Relaxed structures from a DFT study of the Ru vacancy on hcp Ru(10-12)

They can include metastable forms and reference structures, such as a clean host or a free molecule. Learned potentials proposed many of the starting structures, and made any amorphous part.

A slab (Ru71), relaxed in r2SCAN with the first 30 atoms held:
71
Lattice="8.1127 -6.3327 0 8.1127 6.3327 0 0 0 24" pbc="T T F"
Ru 5.409 -4.144 6.5
Ru 8.113 -4.144 6.5
Ru 10.817 -4.144 6.5
Ru 5.409 2.189 6.5
Ru 8.113 2.189 6.5
Ru 10.817 2.189 6.5
Ru 4.056 -2.133 7.551
Ru 6.761 -2.133 7.551
Ru 9.465 -2.133 7.551
Ru 12.169 -2.133 7.551
Ru 6.761 4.2 7.551
Ru 9.465 4.2 7.551
Ru 1.352 0.456 8.076
Ru 4.056 0.456 8.076
Ru 6.761 0.456 8.076
Ru 9.465 0.456 8.076
Ru 12.169 0.456 8.076
Ru 14.873 0.456 8.076
Ru 5.409 -3.865 9.127
Ru 8.113 -3.865 9.127
Ru 10.817 -3.865 9.127
Ru 5.409 2.468 9.127
Ru 8.113 2.468 9.127
Ru 10.817 2.468 9.127
Ru 2.704 -1.276 9.652
Ru 5.409 -1.276 9.652
Ru 8.113 -1.276 9.652
Ru 10.817 -1.276 9.652
Ru 13.521 -1.276 9.652
Ru 8.113 5.057 9.652
Ru 1.344 0.716 10.679
Ru 4.051 0.724 10.669
Ru 6.763 0.722 10.661
Ru 9.462 0.722 10.662
Ru 12.174 0.724 10.669
Ru 14.882 0.716 10.679
Ru 4.053 -3.009 11.231
Ru 6.767 -3.013 11.241
Ru 9.459 -3.013 11.241
Ru 12.173 -3.008 11.231
Ru 6.763 3.326 11.234
Ru 9.462 3.326 11.234
Ru 2.699 -1.008 12.283
Ru 5.424 -1.032 12.284
Ru 8.113 -1.01 12.271
Ru 10.801 -1.032 12.284
Ru 13.527 -1.008 12.283
Ru 8.113 5.33 12.286
Ru 2.706 1.571 12.793
Ru 5.409 1.573 12.799
Ru 8.113 1.583 12.812
Ru 10.817 1.573 12.799
Ru 13.52 1.571 12.793
Ru 8.113 -4.775 12.883
Ru 6.75 -2.75 13.811
Ru 9.475 -2.749 13.81
Ru 4.05 -2.748 13.858
Ru 12.176 -2.748 13.857
Ru 6.766 3.57 13.852
Ru 9.46 3.57 13.852
Ru 1.376 -0.115 14.299
Ru 4.081 -0.131 14.324
Ru 6.777 -0.11 14.326
Ru 9.448 -0.109 14.326
Ru 12.145 -0.131 14.324
Ru 14.85 -0.115 14.299
Ru 2.758 1.848 15.263
Ru 13.468 1.847 15.262
Ru 5.391 1.866 15.259
Ru 8.113 1.875 15.279
Ru 10.835 1.867 15.259

A slab (Ru71), relaxed in r2SCAN with the first 30 atoms held:
71
Lattice="8.1127 -6.3327 0 8.1127 6.3327 0 0 0 24" pbc="T T F"
Ru 5.409 -4.144 6.5
Ru 8.113 -4.144 6.5
Ru 10.817 -4.144 6.5
Ru 5.409 2.189 6.5
Ru 8.113 2.189 6.5
Ru 10.817 2.189 6.5
Ru 4.056 -2.133 7.551
Ru 6.761 -2.133 7.551
Ru 9.465 -2.133 7.551
Ru 12.169 -2.133 7.551
Ru 6.761 4.2 7.551
Ru 9.465 4.2 7.551
Ru 1.352 0.456 8.076
Ru 4.056 0.456 8.076
Ru 6.761 0.456 8.076
Ru 9.465 0.456 8.076
Ru 12.169 0.456 8.076
Ru 14.873 0.456 8.076
Ru 5.409 -3.865 9.127
Ru 8.113 -3.865 9.127
Ru 10.817 -3.865 9.127
Ru 5.409 2.468 9.127
Ru 8.113 2.468 9.127
Ru 10.817 2.468 9.127
Ru 2.704 -1.276 9.652
Ru 5.409 -1.276 9.652
Ru 8.113 -1.276 9.652
Ru 10.817 -1.276 9.652
Ru 13.521 -1.276 9.652
Ru 8.113 5.057 9.652
Ru 1.352 0.716 10.671
Ru 4.057 0.73 10.676
Ru 6.754 0.715 10.671
Ru 9.465 0.718 10.671
Ru 12.176 0.715 10.671
Ru 14.873 0.73 10.676
Ru 6.765 -2.998 11.239
Ru 9.465 -3 11.242
Ru 12.165 -2.998 11.239
Ru 9.465 3.328 11.229
Ru 4.052 -3.018 11.255
Ru 6.765 3.314 11.255
Ru 2.705 -1.008 12.28
Ru 5.4 -1.012 12.258
Ru 8.157 -1 12.297
Ru 10.773 -1 12.297
Ru 13.53 -1.012 12.258
Ru 8.111 5.325 12.28
Ru 8.11 -4.75 12.817
Ru 2.707 1.582 12.817
Ru 5.41 1.582 12.816
Ru 8.122 1.585 12.773
Ru 10.807 1.585 12.773
Ru 13.52 1.582 12.816
Ru 9.465 -2.784 13.808
Ru 9.465 3.57 13.812
Ru 4.037 -2.776 13.896
Ru 6.768 -2.741 13.864
Ru 12.162 -2.741 13.865
Ru 6.78 3.556 13.896
Ru 1.352 -0.124 14.333
Ru 4.074 -0.113 14.32
Ru 6.756 -0.108 14.304
Ru 12.174 -0.108 14.304
Ru 14.855 -0.113 14.32
Ru 8.097 1.827 15.214
Ru 10.832 1.827 15.214
Ru 8.108 -4.47 15.273
Ru 2.708 1.862 15.273
Ru 5.394 1.889 15.282
Ru 13.536 1.888 15.282

A slab (Ru71), relaxed in r2SCAN with the first 30 atoms held:
71
Lattice="8.1127 -6.3327 0 8.1127 6.3327 0 0 0 24" pbc="T T F"
Ru 5.409 -4.144 6.5
Ru 8.113 -4.144 6.5
Ru 10.817 -4.144 6.5
Ru 5.409 2.189 6.5
Ru 8.113 2.189 6.5
Ru 10.817 2.189 6.5
Ru 4.056 -2.133 7.551
Ru 6.761 -2.133 7.551
Ru 9.465 -2.133 7.551
Ru 12.169 -2.133 7.551
Ru 6.761 4.2 7.551
Ru 9.465 4.2 7.551
Ru 1.352 0.456 8.076
Ru 4.056 0.456 8.076
Ru 6.761 0.456 8.076
Ru 9.465 0.456 8.076
Ru 12.169 0.456 8.076
Ru 14.873 0.456 8.076
Ru 5.409 -3.865 9.127
Ru 8.113 -3.865 9.127
Ru 10.817 -3.865 9.127
Ru 5.409 2.468 9.127
Ru 8.113 2.468 9.127
Ru 10.817 2.468 9.127
Ru 2.704 -1.276 9.652
Ru 5.409 -1.276 9.652
Ru 8.113 -1.276 9.652
Ru 10.817 -1.276 9.652
Ru 13.521 -1.276 9.652
Ru 8.113 5.057 9.652
Ru 1.352 0.723 10.678
Ru 4.06 0.719 10.668
Ru 6.771 0.703 10.69
Ru 9.465 0.727 10.666
Ru 12.159 0.703 10.69
Ru 14.87 0.719 10.668
Ru 4.061 -3.014 11.238
Ru 6.768 -3.003 11.238
Ru 9.465 -3.038 11.24
Ru 12.162 -3.004 11.238
Ru 6.756 3.318 11.238
Ru 9.465 3.341 11.246
Ru 2.715 -1.001 12.274
Ru 5.393 -0.998 12.275
Ru 8.127 -1.014 12.287
Ru 10.803 -1.015 12.287
Ru 13.537 -0.998 12.275
Ru 8.103 5.332 12.274
Ru 8.141 -4.724 12.775
Ru 2.677 1.609 12.775
Ru 5.397 1.586 12.815
Ru 8.111 1.585 12.812
Ru 10.819 1.585 12.812
Ru 13.533 1.586 12.815
Ru 4.09 -2.761 13.865
Ru 6.794 -2.759 13.857
Ru 12.136 -2.759 13.857
Ru 6.728 3.572 13.865
Ru 9.465 3.571 13.859
Ru 1.352 -0.116 14.287
Ru 6.769 -0.143 14.32
Ru 9.465 -0.101 14.349
Ru 12.162 -0.142 14.32
Ru 4.046 -0.101 14.35
Ru 14.884 -0.101 14.35
Ru 8.124 -4.443 15.205
Ru 2.694 1.889 15.205
Ru 5.421 1.855 15.279
Ru 8.106 1.881 15.265
Ru 10.825 1.881 15.265
Ru 13.51 1.855 15.279

A slab (Ru127), relaxed in r2SCAN with the first 72 atoms held:
127
Lattice="10.8169 -6.3327 0 10.8169 6.3327 0 0 0 27" pbc="T T F"
Ru 2.704 -0.68 6.5
Ru 5.409 -0.68 6.5
Ru 8.113 -0.68 6.5
Ru 10.817 -0.68 6.5
Ru 13.521 -0.68 6.5
Ru 16.225 -0.68 6.5
Ru 18.93 -0.68 6.5
Ru 10.817 5.653 6.5
Ru 9.465 -5.001 7.551
Ru 12.169 -5.001 7.551
Ru 4.056 1.332 7.551
Ru 6.761 1.332 7.551
Ru 9.465 1.332 7.551
Ru 12.169 1.332 7.551
Ru 14.873 1.332 7.551
Ru 17.578 1.332 7.551
Ru 6.761 -2.412 8.076
Ru 9.465 -2.412 8.076
Ru 12.169 -2.412 8.076
Ru 14.873 -2.412 8.076
Ru 6.761 3.921 8.076
Ru 9.465 3.921 8.076
Ru 12.169 3.921 8.076
Ru 14.873 3.921 8.076
Ru 2.704 -0.4 9.127
Ru 5.409 -0.4 9.127
Ru 8.113 -0.4 9.127
Ru 10.817 -0.4 9.127
Ru 13.521 -0.4 9.127
Ru 16.225 -0.4 9.127
Ru 18.93 -0.4 9.127
Ru 10.817 5.932 9.127
Ru 8.113 -4.144 9.652
Ru 10.817 -4.144 9.652
Ru 13.521 -4.144 9.652
Ru 5.409 2.189 9.652
Ru 8.113 2.189 9.652
Ru 10.817 2.189 9.652
Ru 13.521 2.189 9.652
Ru 16.225 2.189 9.652
Ru 4.056 -2.133 10.703
Ru 6.761 -2.133 10.703
Ru 9.465 -2.133 10.703
Ru 12.169 -2.133 10.703
Ru 14.873 -2.133 10.703
Ru 17.578 -2.133 10.703
Ru 9.465 4.2 10.703
Ru 12.169 4.2 10.703
Ru 1.352 0.456 11.228
Ru 4.056 0.456 11.228
Ru 6.761 0.456 11.228
Ru 9.465 0.456 11.228
Ru 12.169 0.456 11.228
Ru 14.873 0.456 11.228
Ru 17.578 0.456 11.228
Ru 20.282 0.456 11.228
Ru 8.113 -3.865 12.279
Ru 10.817 -3.865 12.279
Ru 13.521 -3.865 12.279
Ru 5.409 2.468 12.279
Ru 8.113 2.468 12.279
Ru 10.817 2.468 12.279
Ru 13.521 2.468 12.279
Ru 16.225 2.468 12.279
Ru 2.704 -1.276 12.805
Ru 5.409 -1.276 12.805
Ru 8.113 -1.276 12.805
Ru 10.817 -1.276 12.805
Ru 13.521 -1.276 12.805
Ru 16.225 -1.276 12.805
Ru 18.93 -1.276 12.805
Ru 10.817 5.057 12.805
Ru 4.054 0.739 13.848
Ru 6.761 0.738 13.846
Ru 9.465 0.738 13.846
Ru 12.168 0.738 13.846
Ru 14.872 0.738 13.846
Ru 17.58 0.739 13.848
Ru 1.341 0.736 13.861
Ru 20.293 0.736 13.86
Ru 6.757 -2.998 14.375
Ru 9.47 -2.997 14.384
Ru 12.164 -2.997 14.384
Ru 14.877 -2.998 14.375
Ru 6.761 3.338 14.381
Ru 9.466 3.337 14.38
Ru 12.168 3.337 14.38
Ru 14.873 3.338 14.381
Ru 2.7 -1.004 15.43
Ru 5.413 -1.009 15.417
Ru 8.126 -1.022 15.431
Ru 10.817 -1.005 15.419
Ru 13.508 -1.022 15.431
Ru 16.221 -1.009 15.417
Ru 18.933 -1.004 15.429
Ru 10.817 5.329 15.428
Ru 8.113 -4.749 15.959
Ru 2.704 1.583 15.959
Ru 5.411 1.589 15.968
Ru 8.115 1.585 15.973
Ru 10.817 1.595 15.98
Ru 13.519 1.585 15.973
Ru 16.223 1.589 15.968
Ru 10.817 -4.768 16.055
Ru 6.753 -2.755 17.002
Ru 14.881 -2.755 17.002
Ru 9.46 -2.744 16.959
Ru 12.174 -2.744 16.959
Ru 6.761 3.585 17.006
Ru 9.459 3.573 17.007
Ru 12.175 3.573 17.007
Ru 14.873 3.585 17.006
Ru 1.372 -0.112 17.449
Ru 20.262 -0.112 17.449
Ru 4.084 -0.114 17.477
Ru 6.766 -0.107 17.477
Ru 9.466 -0.1 17.486
Ru 12.167 -0.1 17.486
Ru 14.868 -0.107 17.477
Ru 17.55 -0.114 17.477
Ru 8.058 -4.47 18.421
Ru 13.576 -4.47 18.421
Ru 5.393 1.877 18.424
Ru 8.12 1.881 18.434
Ru 10.817 1.882 18.44
Ru 13.514 1.881 18.434
Ru 16.24 1.877 18.424

A slab (Ru127), relaxed in r2SCAN with the first 72 atoms held:
127
Lattice="10.8169 -6.3327 0 10.8169 6.3327 0 0 0 27" pbc="T T F"
Ru 2.704 -0.68 6.5
Ru 5.409 -0.68 6.5
Ru 8.113 -0.68 6.5
Ru 10.817 -0.68 6.5
Ru 13.521 -0.68 6.5
Ru 16.225 -0.68 6.5
Ru 18.93 -0.68 6.5
Ru 10.817 5.653 6.5
Ru 9.465 -5.001 7.551
Ru 12.169 -5.001 7.551
Ru 4.056 1.332 7.551
Ru 6.761 1.332 7.551
Ru 9.465 1.332 7.551
Ru 12.169 1.332 7.551
Ru 14.873 1.332 7.551
Ru 17.578 1.332 7.551
Ru 6.761 -2.412 8.076
Ru 9.465 -2.412 8.076
Ru 12.169 -2.412 8.076
Ru 14.873 -2.412 8.076
Ru 6.761 3.921 8.076
Ru 9.465 3.921 8.076
Ru 12.169 3.921 8.076
Ru 14.873 3.921 8.076
Ru 2.704 -0.4 9.127
Ru 5.409 -0.4 9.127
Ru 8.113 -0.4 9.127
Ru 10.817 -0.4 9.127
Ru 13.521 -0.4 9.127
Ru 16.225 -0.4 9.127
Ru 18.93 -0.4 9.127
Ru 10.817 5.932 9.127
Ru 8.113 -4.144 9.652
Ru 10.817 -4.144 9.652
Ru 13.521 -4.144 9.652
Ru 5.409 2.189 9.652
Ru 8.113 2.189 9.652
Ru 10.817 2.189 9.652
Ru 13.521 2.189 9.652
Ru 16.225 2.189 9.652
Ru 4.056 -2.133 10.703
Ru 6.761 -2.133 10.703
Ru 9.465 -2.133 10.703
Ru 12.169 -2.133 10.703
Ru 14.873 -2.133 10.703
Ru 17.578 -2.133 10.703
Ru 9.465 4.2 10.703
Ru 12.169 4.2 10.703
Ru 1.352 0.456 11.228
Ru 4.056 0.456 11.228
Ru 6.761 0.456 11.228
Ru 9.465 0.456 11.228
Ru 12.169 0.456 11.228
Ru 14.873 0.456 11.228
Ru 17.578 0.456 11.228
Ru 20.282 0.456 11.228
Ru 8.113 -3.865 12.279
Ru 10.817 -3.865 12.279
Ru 13.521 -3.865 12.279
Ru 5.409 2.468 12.279
Ru 8.113 2.468 12.279
Ru 10.817 2.468 12.279
Ru 13.521 2.468 12.279
Ru 16.225 2.468 12.279
Ru 2.704 -1.276 12.805
Ru 5.409 -1.276 12.805
Ru 8.113 -1.276 12.805
Ru 10.817 -1.276 12.805
Ru 13.521 -1.276 12.805
Ru 16.225 -1.276 12.805
Ru 18.93 -1.276 12.805
Ru 10.817 5.057 12.805
Ru 1.352 0.736 13.849
Ru 9.461 0.734 13.847
Ru 14.877 0.734 13.847
Ru 4.057 0.744 13.856
Ru 6.76 0.739 13.851
Ru 12.169 0.737 13.856
Ru 17.578 0.739 13.851
Ru 20.281 0.744 13.856
Ru 6.76 -2.996 14.385
Ru 9.47 -2.991 14.382
Ru 12.169 -2.986 14.386
Ru 14.868 -2.991 14.382
Ru 6.761 3.337 14.385
Ru 9.47 3.331 14.4
Ru 12.169 3.338 14.374
Ru 14.868 3.331 14.4
Ru 2.698 -1 15.42
Ru 5.414 -1.005 15.419
Ru 8.105 -1.006 15.407
Ru 10.857 -0.998 15.435
Ru 13.481 -0.999 15.435
Ru 16.233 -1.006 15.407
Ru 18.923 -1.005 15.419
Ru 10.822 5.332 15.42
Ru 10.828 1.597 15.943
Ru 13.509 1.597 15.943
Ru 8.114 -4.739 15.975
Ru 10.812 -4.737 15.983
Ru 13.526 -4.738 15.983
Ru 5.407 1.594 15.975
Ru 8.119 1.595 15.983
Ru 16.218 1.595 15.983
Ru 12.169 -2.776 16.963
Ru 6.763 -2.747 17.01
Ru 9.468 -2.737 17.013
Ru 14.87 -2.737 17.013
Ru 6.759 3.585 17.01
Ru 9.485 3.566 17.042
Ru 12.169 3.578 16.961
Ru 14.853 3.566 17.042
Ru 1.352 -0.104 17.487
Ru 4.054 -0.109 17.476
Ru 6.787 -0.096 17.477
Ru 9.461 -0.099 17.46
Ru 14.878 -0.099 17.46
Ru 17.551 -0.096 17.476
Ru 20.284 -0.109 17.476
Ru 8.113 -4.454 18.43
Ru 10.807 -4.45 18.439
Ru 13.531 -4.45 18.439
Ru 10.808 1.845 18.38
Ru 13.529 1.844 18.379
Ru 5.407 1.878 18.43
Ru 8.101 1.897 18.445
Ru 16.236 1.897 18.445

A slab (Ru127), relaxed in r2SCAN with the first 72 atoms held:
127
Lattice="10.8169 -6.3327 0 10.8169 6.3327 0 0 0 27" pbc="T T F"
Ru 2.704 -0.68 6.5
Ru 5.409 -0.68 6.5
Ru 8.113 -0.68 6.5
Ru 10.817 -0.68 6.5
Ru 13.521 -0.68 6.5
Ru 16.225 -0.68 6.5
Ru 18.93 -0.68 6.5
Ru 10.817 5.653 6.5
Ru 9.465 -5.001 7.551
Ru 12.169 -5.001 7.551
Ru 4.056 1.332 7.551
Ru 6.761 1.332 7.551
Ru 9.465 1.332 7.551
Ru 12.169 1.332 7.551
Ru 14.873 1.332 7.551
Ru 17.578 1.332 7.551
Ru 6.761 -2.412 8.076
Ru 9.465 -2.412 8.076
Ru 12.169 -2.412 8.076
Ru 14.873 -2.412 8.076
Ru 6.761 3.921 8.076
Ru 9.465 3.921 8.076
Ru 12.169 3.921 8.076
Ru 14.873 3.921 8.076
Ru 2.704 -0.4 9.127
Ru 5.409 -0.4 9.127
Ru 8.113 -0.4 9.127
Ru 10.817 -0.4 9.127
Ru 13.521 -0.4 9.127
Ru 16.225 -0.4 9.127
Ru 18.93 -0.4 9.127
Ru 10.817 5.932 9.127
Ru 8.113 -4.144 9.652
Ru 10.817 -4.144 9.652
Ru 13.521 -4.144 9.652
Ru 5.409 2.189 9.652
Ru 8.113 2.189 9.652
Ru 10.817 2.189 9.652
Ru 13.521 2.189 9.652
Ru 16.225 2.189 9.652
Ru 4.056 -2.133 10.703
Ru 6.761 -2.133 10.703
Ru 9.465 -2.133 10.703
Ru 12.169 -2.133 10.703
Ru 14.873 -2.133 10.703
Ru 17.578 -2.133 10.703
Ru 9.465 4.2 10.703
Ru 12.169 4.2 10.703
Ru 1.352 0.456 11.228
Ru 4.056 0.456 11.228
Ru 6.761 0.456 11.228
Ru 9.465 0.456 11.228
Ru 12.169 0.456 11.228
Ru 14.873 0.456 11.228
Ru 17.578 0.456 11.228
Ru 20.282 0.456 11.228
Ru 8.113 -3.865 12.279
Ru 10.817 -3.865 12.279
Ru 13.521 -3.865 12.279
Ru 5.409 2.468 12.279
Ru 8.113 2.468 12.279
Ru 10.817 2.468 12.279
Ru 13.521 2.468 12.279
Ru 16.225 2.468 12.279
Ru 2.704 -1.276 12.805
Ru 5.409 -1.276 12.805
Ru 8.113 -1.276 12.805
Ru 10.817 -1.276 12.805
Ru 13.521 -1.276 12.805
Ru 16.225 -1.276 12.805
Ru 18.93 -1.276 12.805
Ru 10.817 5.057 12.805
Ru 1.352 0.739 13.849
Ru 12.169 0.74 13.845
Ru 4.057 0.735 13.851
Ru 6.759 0.737 13.85
Ru 9.477 0.724 13.869
Ru 14.861 0.724 13.869
Ru 17.579 0.737 13.85
Ru 20.281 0.735 13.851
Ru 6.763 -2.996 14.385
Ru 9.474 -2.99 14.383
Ru 12.169 -3.028 14.383
Ru 14.864 -2.99 14.383
Ru 6.758 3.336 14.385
Ru 9.463 3.335 14.386
Ru 14.875 3.335 14.386
Ru 12.169 3.352 14.392
Ru 2.714 -0.994 15.416
Ru 5.401 -1.001 15.424
Ru 8.102 -0.997 15.417
Ru 10.83 -1.008 15.428
Ru 13.508 -1.008 15.428
Ru 16.235 -0.998 15.417
Ru 18.936 -1.001 15.424
Ru 10.807 5.338 15.416
Ru 10.854 -4.712 15.942
Ru 13.484 -4.712 15.942
Ru 8.12 -4.737 15.981
Ru 5.401 1.596 15.981
Ru 8.103 1.599 15.975
Ru 10.818 1.598 15.981
Ru 13.52 1.598 15.981
Ru 16.235 1.599 15.975
Ru 6.791 -2.754 17.014
Ru 9.501 -2.753 17.006
Ru 14.837 -2.753 17.006
Ru 6.73 3.579 17.014
Ru 9.456 3.581 17.015
Ru 12.169 3.577 17.014
Ru 14.882 3.581 17.015
Ru 1.352 -0.109 17.438
Ru 4.049 -0.085 17.499
Ru 6.756 -0.112 17.486
Ru 9.473 -0.127 17.467
Ru 12.169 -0.088 17.499
Ru 14.865 -0.127 17.467
Ru 17.582 -0.112 17.486
Ru 20.289 -0.085 17.499
Ru 8.105 -4.463 18.443
Ru 10.825 -4.438 18.37
Ru 13.512 -4.438 18.37
Ru 5.416 1.87 18.443
Ru 8.119 1.881 18.43
Ru 10.803 1.885 18.434
Ru 13.535 1.885 18.434
Ru 16.219 1.881 18.43

A slab (Ru127), relaxed in r2SCAN with the first 72 atoms held:
127
Lattice="10.8169 -6.3327 0 10.8169 6.3327 0 0 0 27" pbc="T T F"
Ru 2.704 -0.68 6.5
Ru 5.409 -0.68 6.5
Ru 8.113 -0.68 6.5
Ru 10.817 -0.68 6.5
Ru 13.521 -0.68 6.5
Ru 16.225 -0.68 6.5
Ru 18.93 -0.68 6.5
Ru 10.817 5.653 6.5
Ru 9.465 -5.001 7.551
Ru 12.169 -5.001 7.551
Ru 4.056 1.332 7.551
Ru 6.761 1.332 7.551
Ru 9.465 1.332 7.551
Ru 12.169 1.332 7.551
Ru 14.873 1.332 7.551
Ru 17.578 1.332 7.551
Ru 6.761 -2.412 8.076
Ru 9.465 -2.412 8.076
Ru 12.169 -2.412 8.076
Ru 14.873 -2.412 8.076
Ru 6.761 3.921 8.076
Ru 9.465 3.921 8.076
Ru 12.169 3.921 8.076
Ru 14.873 3.921 8.076
Ru 2.704 -0.4 9.127
Ru 5.409 -0.4 9.127
Ru 8.113 -0.4 9.127
Ru 10.817 -0.4 9.127
Ru 13.521 -0.4 9.127
Ru 16.225 -0.4 9.127
Ru 18.93 -0.4 9.127
Ru 10.817 5.932 9.127
Ru 8.113 -4.144 9.652
Ru 10.817 -4.144 9.652
Ru 13.521 -4.144 9.652
Ru 5.409 2.189 9.652
Ru 8.113 2.189 9.652
Ru 10.817 2.189 9.652
Ru 13.521 2.189 9.652
Ru 16.225 2.189 9.652
Ru 4.056 -2.133 10.703
Ru 6.761 -2.133 10.703
Ru 9.465 -2.133 10.703
Ru 12.169 -2.133 10.703
Ru 14.873 -2.133 10.703
Ru 17.578 -2.133 10.703
Ru 9.465 4.2 10.703
Ru 12.169 4.2 10.703
Ru 1.352 0.456 11.228
Ru 4.056 0.456 11.228
Ru 6.761 0.456 11.228
Ru 9.465 0.456 11.228
Ru 12.169 0.456 11.228
Ru 14.873 0.456 11.228
Ru 17.578 0.456 11.228
Ru 20.282 0.456 11.228
Ru 8.113 -3.865 12.279
Ru 10.817 -3.865 12.279
Ru 13.521 -3.865 12.279
Ru 5.409 2.468 12.279
Ru 8.113 2.468 12.279
Ru 10.817 2.468 12.279
Ru 13.521 2.468 12.279
Ru 16.225 2.468 12.279
Ru 2.704 -1.276 12.805
Ru 5.409 -1.276 12.805
Ru 8.113 -1.276 12.805
Ru 10.817 -1.276 12.805
Ru 13.521 -1.276 12.805
Ru 16.225 -1.276 12.805
Ru 18.93 -1.276 12.805
Ru 10.817 5.057 12.805
Ru 9.465 0.739 13.849
Ru 20.282 0.74 13.845
Ru 1.34 0.724 13.869
Ru 4.058 0.737 13.85
Ru 6.76 0.734 13.851
Ru 12.17 0.734 13.851
Ru 14.872 0.737 13.85
Ru 17.59 0.724 13.869
Ru 6.759 -2.998 14.386
Ru 9.465 -2.981 14.392
Ru 12.171 -2.998 14.386
Ru 14.875 -2.997 14.385
Ru 6.77 3.342 14.383
Ru 9.465 3.304 14.383
Ru 12.16 3.342 14.383
Ru 14.871 3.336 14.385
Ru 2.714 -0.998 15.417
Ru 5.415 -1.001 15.424
Ru 8.103 -0.995 15.416
Ru 10.827 -0.995 15.416
Ru 13.514 -1.001 15.424
Ru 16.215 -0.998 15.417
Ru 18.943 -1.008 15.428
Ru 10.803 5.325 15.428
Ru 8.15 1.62 15.942
Ru 10.78 1.62 15.942
Ru 8.114 -4.735 15.981
Ru 10.816 -4.735 15.981
Ru 13.531 -4.734 15.975
Ru 5.415 1.596 15.98
Ru 13.514 1.596 15.98
Ru 16.216 1.599 15.975
Ru 6.752 -2.752 17.014
Ru 9.465 -2.756 17.014
Ru 12.178 -2.752 17.015
Ru 14.904 -2.754 17.014
Ru 6.796 3.579 17.006
Ru 12.133 3.579 17.006
Ru 14.843 3.579 17.014
Ru 9.465 -0.109 17.438
Ru 1.344 -0.127 17.467
Ru 4.061 -0.112 17.486
Ru 6.768 -0.085 17.499
Ru 12.162 -0.085 17.499
Ru 14.869 -0.112 17.486
Ru 17.586 -0.127 17.467
Ru 20.282 -0.089 17.499
Ru 13.515 -4.452 18.43
Ru 8.099 -4.449 18.434
Ru 10.83 -4.449 18.434
Ru 5.401 1.869 18.442
Ru 8.121 1.894 18.371
Ru 10.809 1.894 18.37
Ru 13.529 1.87 18.443
Ru 16.231 1.881 18.43
